Relaxed structures: amorphous SiO2/HfO2 with an oxide layer of 75% Bi and 25% Sn

Each slab has the added oxide between SiO2 below and HfO2 above. Learned potentials melted, quenched and relaxed it. DFT then relaxed only its middle, for up to 12 steps.

A slab (Bi6Hf24O109Si24Sn2), relaxed in r2SCAN:
165
Lattice="10.5 0 0 0 10.5 0 0 0 30" pbc="T T F"
O 3.533 9.895 5.406
O 1.272 0.677 5.495
O 3.287 2.171 5.462
O 9.991 2.781 5.848
O 3.229 7.18 5.755
Si 2.821 0.724 6.009
O 2.45 4.68 5.972
O 5.011 3.895 6.149
O 9.232 0.253 6.198
Si 0.002 1.269 6.255
O 7.404 2.807 6.305
Si 3.462 3.5 6.368
Si 3.416 8.642 6.436
Si 2.376 6.126 6.666
Si 8.826 3.444 6.776
O 0.836 6.633 6.828
O 8.62 5.064 6.875
Si 6.089 3.212 7.153
O 1.993 8.897 7.232
O 7.237 9.408 7.323
O 4.726 8.61 7.369
Si 8.752 9.887 7.497
O 3.221 0.674 7.615
O 6.768 6.92 7.569
O 9.786 8.64 7.67
O 0.48 1.343 7.815
Si 0.744 7.982 7.759
O 5.498 1.942 7.975
O 3.233 3.182 7.968
Si 7.53 5.58 7.991
Si 6.188 8.374 7.987
O 6.457 4.384 8.204
O 3.021 6.167 8.181
O 9.069 2.975 8.318
Si 3.953 1.817 8.517
O 8.807 0.345 8.816
Si 9.789 1.639 8.875
O 1.126 7.673 9.294
O 8.087 5.683 9.552
Si 2.456 6.794 9.607
O 6.111 8.659 9.557
O 3.996 1.641 10.098
O 3.833 7.523 10.051
O 10.416 1.855 10.312
Si 4.965 8.457 10.666
O 2.069 5.839 10.822
Si 7.915 5.121 11.1
O 4.185 9.785 11.102
O 2.059 3.287 11.224
Si 3.593 0.754 11.426
Si 1.066 2.091 11.448
Bi 3.657 4.607 11.361
O 1.952 0.704 11.47
O 6.56 4.328 11.492
O 7.949 9.069 11.547
O 9.187 4.211 11.576
O 5.673 7.794 11.972
O 7.935 6.446 12.099
Bi 9.694 10.037 12.161
Si 7.267 7.894 12.372
O 0.258 8.247 12.443
O 0.176 2.265 12.783
O 4.245 1.111 12.862
Si 9.407 3.3 12.935
O 8.138 2.335 13.121
Bi 6.138 2.949 13.253
O 3.859 4.741 13.437
O 2.615 7.261 13.609
Si 1.196 8.081 13.743
O 7.352 8.219 13.973
Bi 4.038 9.609 14.014
O 1.779 9.586 14.121
O 8.979 10.288 14.11
O 9.746 4.237 14.176
O 6.829 4.387 14.833
Bi 8.629 5.898 14.818
Sn 3.559 6.04 14.906
O 0.283 7.357 14.882
Si 7.737 9.589 14.879
O 6.287 10.421 14.898
O 4.686 7.682 15.465
O 5.374 2.476 15.704
O 3.565 0.152 15.781
Bi 1.31 0.452 16.078
Si 5.911 3.958 16.161
O 4.671 5.009 16.227
O 8.25 9.255 16.356
O 2.299 6.191 16.503
Sn 5.32 0.671 16.636
O 9.493 5.889 16.738
O 6.864 6.688 16.821
Hf 0.522 7.298 16.916
Si 5.552 7.645 16.875
O 1.064 9.155 16.889
O 5.837 9.189 17.358
O 6.837 3.809 17.477
O 6.863 0.926 17.859
O 1.364 1.261 18.106
O 4.599 7.2 18.17
O 4.186 1.171 18.3
O 9.533 7.879 18.327
Hf 3.038 5.827 18.425
Hf 8.148 6.056 18.377
Hf 7.919 9.531 18.387
O 9.194 0.742 18.516
O 4.071 4.056 18.542
O 9.176 4.101 18.548
Hf 7.983 2.45 18.726
O 1.598 4.356 18.843
O 1.456 6.992 18.852
Hf 2.648 2.547 18.965
O 7.217 7.696 19.202
O 6.858 5.283 19.756
Hf 0.157 0.662 19.957
Hf 5.215 0.733 20
O 6.468 2.439 20.043
Hf 10.469 4.102 20.045
Hf 5.387 7.965 20.031
O 6.547 9.806 19.958
Hf 5.35 4.183 20.076
Hf 0.104 7.979 20.086
O 1.26 9.565 20.081
O 1.238 2.386 20.395
O 4.074 6.041 20.404
O 9.602 5.998 20.399
O 9.216 9.486 20.444
O 9.188 2.47 20.487
O 4.119 9.475 20.463
O 3.933 2.431 20.559
O 5.168 0.737 22.135
O 10.42 0.727 22.149
O 5.169 4.234 22.135
O 5.17 7.736 22.131
O 10.422 4.229 22.152
O 10.421 7.731 22.152
O 2.641 0.731 22.33
O 7.894 0.74 22.342
O 2.644 4.234 22.333
O 7.895 4.237 22.34
O 2.641 7.734 22.329
O 7.897 7.739 22.341
Hf 3.761 2.483 22.616
Hf 9.012 2.487 22.636
Hf 3.76 5.986 22.616
Hf 9.012 5.987 22.636
Hf 3.76 9.484 22.614
Hf 9.012 9.489 22.634
Hf 1.179 0.729 23.729
Hf 6.42 0.739 23.724
Hf 1.181 4.23 23.731
Hf 6.422 4.238 23.723
Hf 1.18 7.731 23.731
Hf 6.422 7.738 23.72
O 2.331 2.48 24.148
O 5.13 2.49 24.092
O 10.389 2.481 24.105
O 2.327 5.985 24.148
O 5.129 5.991 24.09
O 10.384 5.979 24.109
O 2.329 9.478 24.148
O 5.129 9.488 24.088
O 10.385 9.487 24.108
O 7.572 2.49 24.158
O 7.569 5.989 24.153
O 7.569 9.49 24.154

A slab (Bi6Hf24O109Si24Sn2), relaxed in r2SCAN:
165
Lattice="10.5 0 0 0 10.5 0 0 0 29" pbc="T T F"
O 6.418 1.572 5.006
O 6.151 4.342 5.032
O 4.098 6.416 5.007
O 1.29 6.825 5.051
O 8.534 3.008 5.179
O 9.166 7.465 5.151
O 7.341 9.453 5.312
O 0.769 2.7 5.578
Si 6.956 3.012 5.575
O 10.021 4.987 5.641
Si 5.498 5.743 5.639
O 6.619 6.899 5.583
O 4.811 10.078 5.571
Si 2.75 7.057 5.746
Si 6.309 0.128 5.765
Si 10.364 6.546 5.781
Si 7.791 7.989 5.866
O 2.642 0.963 6.036
Si 9.867 3.431 5.986
O 2.774 8.665 5.977
Si 3.431 10.082 6.4
Si 2.055 2.389 6.534
O 3.116 3.634 6.554
O 5.06 5.32 7.146
O 2.64 6.227 7.14
O 6.863 2.955 7.208
O 6.517 0.387 7.35
O 10.346 6.828 7.392
Si 3.524 4.917 7.499
O 8.091 8.083 7.473
O 9.66 3.035 7.561
O 3.594 10.123 8.006
O 1.585 2.335 8.092
Si 6.589 1.735 8.236
Si 9.029 7.041 8.312
O 8.13 5.674 8.486
O 5.213 2.183 8.982
Si 9.308 2.383 8.95
O 3.564 4.388 9.02
O 10.114 1.024 9.187
Si 1.182 1.337 9.328
O 7.793 1.9 9.292
O 1.675 10.31 9.472
Si 3.248 10.012 9.591
O 9.43 7.718 9.717
Si 4.767 3.569 9.754
O 6.03 4.565 9.843
O 10.025 3.495 9.874
Si 7.439 5.309 10.011
O 3.626 8.553 10.156
O 1.704 2.12 10.649
O 3.794 0.593 10.74
O 7.29 6.738 10.774
Si 8.612 7.647 11.135
O 4.174 3.112 11.192
O 8.208 4.432 11.182
Si 9.606 3.626 11.417
Si 3.078 1.925 11.485
Si 3.398 8.139 11.728
O 8.05 9.043 11.69
O 2.611 6.707 11.813
O 9.401 2.093 11.936
O 9.613 6.935 12.176
O 0.237 4.353 12.308
O 2.372 9.3 12.303
O 4.814 8.225 12.506
Bi 6.444 10.068 12.489
Sn 0.887 6.213 12.648
O 2.692 1.986 13.058
O 0.17 10.428 13.216
Si 9.589 1.171 13.265
Si 1.377 9.401 13.559
O 8.124 0.645 13.695
O 0.966 7.845 13.902
O 1.614 5.299 14.345
O 10.141 2.245 14.371
Bi 5.919 7.037 14.44
O 6.415 9.133 14.351
Bi 1.559 3.019 14.658
O 2.216 9.734 14.915
O 7.907 7.362 15.273
O 7.474 4.675 15.61
Bi 1.955 6.931 15.829
Bi 7.94 9.613 15.822
Bi 8.026 2.697 16.079
Sn 8.947 5.942 16.137
O 4.951 7.547 16.167
O 6.522 0.761 16.331
O 10.209 4.385 16.338
O 10.445 7.432 16.315
Si 2.144 10.33 16.435
O 0.748 0.65 16.512
O 3.453 0.688 16.733
O 1.963 9.097 17.562
O 7.161 8.847 17.682
Hf 5.212 0.976 17.83
O 6.66 2.898 17.849
O 1.369 6.056 17.999
O 9.22 2.538 18.069
O 4.14 2.767 18.132
O 4.069 5.96 18.133
O 6.631 5.956 18.076
O 1.285 2.687 18.162
O 9.257 6.128 18.164
Hf 5.428 7.685 18.162
O 9.631 9.627 18.232
O 4.632 9.565 18.347
Hf 0.086 0.983 18.404
Hf 0.158 4.34 18.441
Hf 0.139 7.84 18.427
Hf 5.369 4.386 18.558
O 6.821 0.729 19.324
Hf 7.953 9.498 19.538
O 1.62 0.634 19.599
Hf 7.862 2.512 19.64
Hf 2.753 2.565 19.615
Hf 2.724 6.098 19.641
Hf 3.002 9.546 19.587
Hf 7.874 6.085 19.698
O 1.597 7.904 19.797
O 1.593 4.386 19.911
O 6.783 7.825 19.888
O 4.065 0.897 20.041
O 6.77 4.279 20.022
O 9.326 4.291 20.025
O 4.107 7.745 20.027
O 9.276 0.897 20.094
O 4.08 4.325 20.139
O 9.339 7.78 20.055
O 2.931 2.567 21.739
O 8.181 2.567 21.742
O 2.931 6.069 21.74
O 8.181 6.067 21.742
O 2.931 9.566 21.739
O 8.181 9.565 21.741
O 0.208 2.564 21.942
O 5.46 2.566 21.937
O 0.208 6.063 21.94
O 5.46 6.065 21.936
O 0.209 9.564 21.939
O 5.459 9.566 21.936
Hf 4.348 0.817 22.224
Hf 9.598 0.812 22.227
Hf 4.348 4.316 22.223
Hf 9.596 4.313 22.228
Hf 4.347 7.816 22.222
Hf 9.596 7.813 22.227
Hf 1.684 2.563 23.327
Hf 6.933 2.564 23.327
Hf 1.684 6.063 23.327
Hf 6.933 6.065 23.327
Hf 1.685 9.562 23.326
Hf 6.932 9.565 23.326
O 2.981 0.815 23.696
O 5.788 0.816 23.749
O 8.23 0.814 23.699
O 2.979 4.315 23.695
O 8.229 4.316 23.701
O 2.981 7.816 23.698
O 5.789 7.816 23.748
O 8.23 7.816 23.701
O 0.539 0.812 23.752
O 0.539 4.313 23.755
O 5.788 4.317 23.75
O 0.54 7.813 23.752

A slab (Bi6Hf24O109Si24Sn2), relaxed in r2SCAN:
165
Lattice="10.5 0 0 0 10.5 0 0 0 29" pbc="T T F"
O 2.559 4.74 5.023
O 4.433 6.752 5.037
O 5.259 4.156 5.093
O 10.474 4.151 5.36
Si 4.066 5.213 5.471
O 2.59 8.597 5.47
O 5.133 9.379 5.533
O 5.955 1.586 5.578
O 10.284 9.016 5.748
O 7.864 3.404 5.771
Si 4.122 8.143 5.876
Si 6.244 3.152 5.957
Si 1.242 4.993 5.975
O 0.971 6.608 6.006
O 7.634 10.082 6.034
Si 6.064 0.06 6.191
Si 1.165 8.214 6.178
Si 9.262 3.897 6.435
Si 8.955 9.348 6.674
O 3.843 5.244 7.07
O 9.126 5.378 7.077
O 8.441 7.936 7.247
O 5.896 3.523 7.503
O 1.379 4.453 7.527
O 4.256 7.725 7.474
O 9.848 2.943 7.65
O 5.434 0.229 7.691
O 1.408 8.662 7.711
O 6.817 6.023 7.851
Si 8.358 6.497 7.927
O 9.446 10.3 7.888
Si 3.867 6.323 8.264
Si 0.545 3.571 8.624
Si 6.134 4.733 8.565
O 2.553 6.691 9.093
O 7.237 10.002 9.137
Si 1.822 8.137 9.161
Si 8.702 0.048 9.325
Si 5.731 0.169 9.271
O 1.376 2.358 9.257
O 4.855 5.477 9.268
O 3.749 1.076 9.438
O 8.723 6.352 9.486
O 7.106 3.967 9.672
O 8.644 1.634 9.758
O 0.095 4.611 9.82
O 6.038 1.577 10.025
O 2.608 9.241 10.033
Si 2.454 1.54 10.07
O 0.547 7.836 10.054
O 5.172 9.441 10.161
Si 7.33 2.462 10.316
O 9.334 9.653 10.528
Si 9.523 5.563 10.652
Si 3.905 9.099 11.035
Si 10.125 8.442 11.227
O 1.966 1.426 11.587
O 9.614 6.914 11.668
O 3.97 7.621 11.655
O 9.08 4.539 11.826
O 7.471 2.568 11.925
O 3.719 10.137 12.262
O 0.254 9.052 12.564
Si 2.784 0.795 12.875
Si 8.295 3.554 12.891
Bi 2.512 7.158 13.052
O 3.755 1.989 13.407
O 6.835 7.576 13.447
O 3.515 5.526 13.713
O 7.364 4.531 13.787
O 9.341 2.726 13.852
O 1.867 0.164 14.051
Bi 8.594 6.523 14.08
Sn 0.141 9.546 14.517
O 3.561 8.246 14.609
O 6.197 1.594 14.676
Si 4.651 2.034 14.765
O 8.777 10.069 14.843
O 0.059 7.576 14.988
Sn 5.625 7.639 14.956
Si 9.571 2.854 15.495
O 4.643 3.509 15.477
Bi 3.141 4.963 15.691
O 5.645 9.475 15.658
Hf 7.212 0.284 15.79
O 3.894 1.061 15.8
O 9.216 4.399 15.843
O 0.491 2.259 16.016
O 7.48 6.741 15.957
Hf 3.177 9.731 16.04
Bi 6.964 4.481 16.121
O 4.787 6.288 16.155
O 8.384 2.011 16.307
O 1.175 9.571 16.251
Bi 0.687 7.433 17.212
O 3.363 8.47 17.595
O 6.829 0.4 17.835
O 9.467 8.473 17.771
O 2.701 0.375 17.94
Hf 0.993 1.624 17.905
O 3.126 5.71 18.006
O 9.8 0.51 18.114
O 6.609 3.084 18.067
O 9.633 5.895 18.058
O 6.315 8.278 18.052
O 6.393 5.715 18.162
Bi 4.498 1.926 18.259
Hf 4.671 7.05 18.366
Hf 8.008 7.145 18.359
O 2.406 3.01 18.459
Hf 8.273 1.913 18.558
O 10.137 3 18.579
O 1.121 8.521 19.365
Hf 2.925 4.587 19.62
Hf 9.767 4.667 19.628
Hf 2.81 9.621 19.563
Hf 9.89 9.643 19.574
Hf 6.366 9.677 19.567
Hf 6.394 4.391 19.692
O 4.626 3.367 19.84
O 4.553 8.524 19.849
O 4.666 0.547 19.949
O 8.1 8.558 19.864
O 1.114 0.548 20.031
O 8.129 3.354 20.013
O 8.057 0.59 20.099
O 1.107 5.416 20.079
O 4.623 5.863 20.096
O 8.066 5.892 20.089
O 2.853 4.655 21.741
O 6.355 4.655 21.741
O 9.856 4.655 21.74
O 2.855 9.904 21.742
O 6.353 9.905 21.742
O 9.857 9.904 21.743
O 2.855 1.93 21.935
O 6.355 1.93 21.937
O 9.852 1.931 21.934
O 2.854 7.182 21.933
O 6.354 7.181 21.936
O 9.854 7.181 21.934
Hf 1.103 0.815 22.224
Hf 4.604 0.815 22.225
Hf 8.103 0.816 22.226
Hf 1.103 6.066 22.223
Hf 4.604 6.066 22.223
Hf 8.104 6.066 22.224
Hf 2.855 3.401 23.324
Hf 6.355 3.402 23.324
Hf 9.854 3.402 23.324
Hf 2.854 8.651 23.325
Hf 6.355 8.652 23.326
Hf 9.855 8.651 23.326
O 1.103 2.254 23.747
O 1.103 4.696 23.697
O 4.603 4.696 23.697
O 8.106 4.695 23.697
O 1.105 7.503 23.749
O 4.603 7.504 23.749
O 1.105 9.946 23.7
O 4.604 9.945 23.701
O 8.104 9.944 23.7
O 4.604 2.254 23.75
O 8.104 2.253 23.753
O 8.105 7.503 23.751

A slab (Bi6Hf24O109Si24Sn2), relaxed in r2SCAN:
165
Lattice="10.5 0 0 0 10.5 0 0 0 30" pbc="T T F"
O 8.712 0.802 5.435
O 0.924 1.578 5.549
O 3.571 0.845 5.602
O 3.072 6.178 5.59
O 9.361 3.34 5.677
O 2.744 3.464 5.691
O 6.132 10.405 5.833
O 8.337 8.736 5.876
Si 9.87 1.815 6.014
O 0.664 5.128 5.998
Si 2.43 1.911 6.119
O 8.807 6.131 6.086
O 4.128 8.732 6.061
Si 2.249 4.91 6.239
Si 7.721 10.218 6.178
Si 9.651 4.77 6.42
Si 4.583 10.281 6.36
Si 3.612 7.319 6.647
Si 8.448 7.494 6.917
O 4.711 6.505 7.525
O 9.931 1.533 7.618
O 7.008 7.413 7.61
O 2.51 1.845 7.746
O 2.352 7.602 7.656
O 7.852 10.403 7.791
O 2.392 4.998 7.864
O 4.439 0.126 7.963
O 9.295 4.494 7.993
O 9.434 7.773 8.194
O 7.606 2.42 8.287
O 6.715 4.896 8.375
Si 6.062 6.389 8.385
Si 8.604 1.15 8.472
Si 7.96 3.932 8.745
Si 2.115 6.365 8.695
Si 3.667 1.329 8.764
O 4.771 2.489 9.14
O 0.739 6.663 9.508
Si 10.173 7.878 9.59
O 0.365 9.352 9.836
O 3.167 6.285 9.934
O 5.725 6.795 9.917
O 9.048 0.802 9.98
O 3.108 0.563 10.086
O 8.412 3.929 10.276
Si 4.597 2.954 10.75
Si 10.27 0.064 10.755
Si 4.528 6.064 10.751
O 9.051 7.755 10.758
O 4.954 4.511 10.899
O 0.827 1.188 11.218
O 3.01 2.802 11.226
Si 2.435 1.281 11.42
O 5.501 1.966 11.639
Si 8.508 4.139 11.843
Si 8.546 8.689 12.007
O 7.113 9.354 11.98
O 9.679 9.89 12.126
O 7.639 5.47 12.189
O 4.352 6.723 12.21
Bi 5.152 10.458 12.274
O 10.03 4.434 12.43
O 8.012 2.811 12.603
O 2.955 0.534 12.736
O 8.69 7.697 13.311
Si 7.793 6.357 13.537
Si 4.718 7.035 13.746
Si 10.13 4.536 14.047
O 6.288 6.676 13.99
O 4.396 8.631 13.966
Bi 8.698 1.614 14.092
O 5.306 0.571 14.534
O 8.742 5.37 14.496
O 0.923 5.278 14.668
O 10.066 3.078 14.784
O 3.892 6.223 14.858
O 7.169 2.371 15.334
Bi 3.591 9.925 15.437
Si 6.188 1.167 15.808
Bi 0.112 7.264 15.874
O 7.832 7.186 15.994
O 7.295 10.47 16.13
O 2.091 8.044 16.281
Bi 1.53 4.015 16.565
Sn 3.755 6.937 16.714
O 5.113 1.529 16.945
Bi 7.492 5.312 16.91
O 4.739 8.757 16.867
O 10.456 5.401 17.094
Sn 7.541 8.794 17.058
O 5.45 5.852 17.313
O 9.569 8.738 17.31
O 2.832 5.341 17.479
O 6.659 7.991 18.615
O 8.412 6.272 18.656
O 0.849 3.473 18.753
O 6.083 3.573 18.792
O 6.161 0.047 18.891
O 3.628 0.08 18.939
O 0.873 0.227 18.891
O 3.55 3.334 18.911
O 3.746 7.178 18.949
O 8.847 0.194 19.025
Hf 4.968 1.76 19.039
O 8.846 3.504 18.987
Hf 4.657 5.049 19.034
O 0.612 7.154 19.059
Hf 10.146 5.266 19.213
Hf 10.25 9.06 19.23
Hf 4.887 8.96 19.263
Hf 10.09 1.834 19.402
Hf 7.413 3.646 20.414
O 6.233 5.491 20.374
Hf 2.196 7.099 20.435
Hf 7.462 7.092 20.394
Hf 2.29 0.141 20.46
Hf 7.425 0.074 20.48
Hf 2.239 3.521 20.465
O 6.351 1.859 20.603
O 1.109 5.269 20.638
O 8.881 8.723 20.737
O 1.167 8.911 20.707
O 1.047 1.869 20.798
O 3.574 5.27 20.813
O 6.269 8.82 20.843
O 3.631 1.803 20.896
O 8.836 5.358 20.921
O 3.609 8.845 20.905
O 8.838 1.85 20.968
O 2.455 0.082 22.568
O 7.708 0.076 22.567
O 2.456 3.569 22.559
O 7.71 3.588 22.559
O 2.461 7.059 22.565
O 7.713 7.087 22.558
O 4.985 3.578 22.747
O 4.986 7.075 22.748
O 4.98 0.079 22.763
O 10.234 0.078 22.773
O 10.233 3.581 22.761
O 10.24 7.081 22.758
Hf 3.864 1.83 23.049
Hf 3.865 5.325 23.043
Hf 9.12 5.333 23.044
Hf 3.872 8.824 23.047
Hf 9.121 1.831 23.051
Hf 9.121 8.828 23.056
Hf 6.452 0.08 24.147
Hf 1.205 3.577 24.148
Hf 6.449 3.583 24.139
Hf 6.454 7.078 24.139
Hf 1.205 0.076 24.157
Hf 1.204 7.072 24.15
O 2.495 1.829 24.525
O 7.741 1.837 24.513
O 2.494 5.316 24.519
O 7.741 5.337 24.51
O 2.496 8.82 24.513
O 7.744 8.829 24.523
O 0.054 1.831 24.581
O 5.302 1.836 24.572
O 0.051 5.331 24.577
O 5.3 5.329 24.569
O 0.056 8.823 24.587
O 5.305 8.826 24.571

A slab (Bi6Hf24O109Si24Sn2), relaxed in r2SCAN:
165
Lattice="10.5 0 0 0 10.5 0 0 0 30" pbc="T T F"
O 4.519 5.859 5.467
O 6.736 7.377 5.606
O 4.384 8.617 5.568
O 4.951 3.143 5.801
O 8.844 5.83 5.944
O 5.227 0.574 6.003
Si 5.155 7.275 5.99
O 8.979 3.137 6.143
O 2.621 10.382 6.256
O 0.638 4.596 6.4
Si 4.517 4.554 6.458
Si 8.043 7.101 6.541
Si 4.161 9.939 6.475
O 8.569 0.456 6.649
O 9.036 8.365 6.603
O 1.422 2.11 6.711
Si 9.541 4.578 6.66
Si 5.426 1.963 6.818
Si 8.461 1.982 7.165
O 3.075 4.313 7.151
Si 1.598 0.597 7.291
Si 1.624 3.633 7.265
O 6.899 2.22 7.384
Si 9.264 9.726 7.439
O 0.322 10.137 7.484
O 5.689 4.797 7.565
O 5.017 7.252 7.616
O 7.51 6.721 8.038
O 4.37 9.854 8.114
O 4.508 1.939 8.172
O 9.303 4.631 8.293
Si 6.006 6.187 8.337
O 9.339 2.092 8.546
O 2.257 0.732 8.77
O 1.1 3.578 8.818
O 8.564 9.489 8.906
Si 3.866 0.668 8.956
Si 10.008 3.449 9.178
O 5.733 6.021 9.886
Si 7.988 9.754 10.384
O 4.319 0.544 10.483
O 7.566 0.789 10.609
O 6.682 8.801 10.692
O 9.818 3.506 10.797
O 7.087 3.969 10.916
Si 6.263 5.291 11.225
O 9.138 9.153 11.386
Si 4.295 1.087 11.997
O 7.108 6.479 12.019
Si 6.419 7.959 12.045
Bi 7.423 2.263 12.076
O 4.893 5.045 12.095
O 0.338 5.56 12.079
O 0.456 0.372 12.203
O 4.829 7.687 12.245
O 2.814 1.596 12.331
O 5.326 2.267 12.299
Si 10.222 4.096 12.291
O 2.638 6.504 12.512
Si 10.189 9.468 12.587
O 0.661 8.175 12.691
Si 4.188 6.324 12.832
O 0.782 3.02 12.929
Si 1.357 1.481 12.992
Si 1.118 6.642 12.971
O 4.658 10.373 13.025
O 8.975 4.133 13.322
O 6.79 8.821 13.392
O 9.426 9.665 13.961
Si 5.776 9.894 14.087
O 4.503 6.048 14.403
O 1.54 0.987 14.52
O 0.993 6.303 14.524
O 6.692 0.633 14.644
Bi 4.23 3.62 14.708
Bi 2.718 9.23 15.231
O 4.89 9.238 15.296
O 9.384 1.934 15.432
Sn 8.683 0.076 15.458
Bi 8.666 4.118 15.51
O 4.03 1.624 15.668
O 6.115 3.368 15.68
O 8.121 6.469 15.911
O 3.102 4.464 16.401
Sn 1.568 5.936 16.371
Bi 5.248 6.965 16.379
O 3.07 7.383 16.357
Bi 0.912 1.559 16.476
O 0.146 4.37 16.511
Hf 5.639 1.563 16.614
O 10.328 10.178 16.646
O 7.345 10.23 16.91
O 0.058 7.348 16.982
O 2.71 10.199 17.029
Si 9.018 6.823 17.169
O 4.94 5.723 18.127
O 4.978 2.835 18.196
O 8.989 5.582 18.248
O 5.273 0.339 18.321
O 8.463 7.976 18.259
O 9.062 2.754 18.355
O 1.715 5.542 18.369
O 5.234 8.312 18.453
Hf 10.496 9.194 18.507
O 1.772 3.022 18.552
Hf 3.542 4.304 18.577
O 1.846 8.273 18.687
Hf 10.466 4.152 18.755
Hf 3.489 9.503 18.811
Hf 7.017 9.601 18.871
O 1.102 0.278 19.073
O 8.97 10.406 19.212
Hf 5.271 1.781 19.982
Hf 8.576 1.76 20.028
Hf 5.249 6.786 19.977
O 3.539 0.502 20.138
Hf 1.872 1.747 20.1
Hf 8.618 6.682 20.09
Hf 1.727 6.808 20.056
O 6.853 0.507 20.248
O 3.488 5.659 20.178
O 6.923 5.739 20.166
O 10.468 5.551 20.287
O 3.566 3.042 20.445
O 10.394 8.15 20.367
O 10.489 2.759 20.495
O 6.96 2.938 20.491
O 3.557 8.216 20.495
O 7.033 8.238 20.454
O 1.743 7.062 22.134
O 5.237 7.057 22.138
O 8.735 7.058 22.135
O 1.747 1.806 22.159
O 5.239 1.804 22.16
O 8.734 1.803 22.161
O 1.743 4.332 22.344
O 8.739 4.329 22.349
O 1.746 9.589 22.332
O 5.248 9.587 22.335
O 8.743 9.587 22.333
O 5.239 4.33 22.354
Hf 3.49 3.214 22.646
Hf 6.988 3.216 22.647
Hf 10.492 3.218 22.641
Hf 3.495 8.47 22.614
Hf 6.994 8.469 22.616
Hf 10.494 8.472 22.612
Hf 1.746 0.548 23.736
Hf 5.246 0.548 23.739
Hf 8.744 0.548 23.738
Hf 1.742 5.81 23.723
Hf 5.239 5.81 23.73
Hf 8.741 5.81 23.725
O 3.493 1.842 24.12
O 6.988 1.844 24.122
O 10.493 1.843 24.111
O 3.488 7.102 24.091
O 6.988 7.102 24.093
O 10.49 7.102 24.084
O 3.487 4.66 24.166
O 6.991 4.663 24.165
O 10.493 4.662 24.159
O 3.497 9.898 24.15
O 6.998 9.899 24.155
O 10.495 9.9 24.15
